Relaxed crystal structures

MgGa2O4 (P4122), relaxed in r2SCAN:
{"group": "P4_122", "cell": {"a": 5.85, "c": 8.263}, "sites": [["Mg", "4a", 0, 0.2448, 0], ["Ga", "4b", 0.5, 0.2427, 0], ["Ga", "4c", 0.2534, 0.2534, 0.375], ["O", "8d", 0.9894, 0.2579, 0.2491], ["O", "8d", 0.5135, 0.258, 0.2399]]}

MgGa2O4 (P213), relaxed in r2SCAN:
{"group": "P2_13", "cell": {"a": 8.308}, "sites": [["Mg", "4a", 0.6237, 0.6237, 0.6237], ["Mg", "4a", 0.2506, 0.2506, 0.2506], ["Ga", "4a", 0.9985, 0.9985, 0.9985], ["Ga", "12b", 0.1212, 0.376, 0.88], ["O", "4a", 0.3861, 0.3861, 0.3861], ["O", "4a", 0.8658, 0.8658, 0.8658], ["O", "12b", 0.1117, 0.1218, 0.3872], ["O", "12b", 0.1251, 0.1344, 0.8666]]}

MgGa2O4 (Imma), relaxed in r2SCAN:
{"group": "Imma", "cell": {"a": 5.797, "b": 11.909, "c": 8.269}, "sites": [["Ga", "4a", 0, 0, 0], ["Ga", "4e", 0, 0.25, 0.9801], ["Mg", "8g", 0.25, 0.1291, 0.25], ["Ga", "8h", 0, 0.1168, 0.6315], ["O", "4e", 0, 0.25, 0.2177], ["O", "4e", 0, 0.25, 0.748], ["O", "8h", 0, 0.0085, 0.238], ["O", "16j", 0.2344, 0.1235, 0.9966]]}
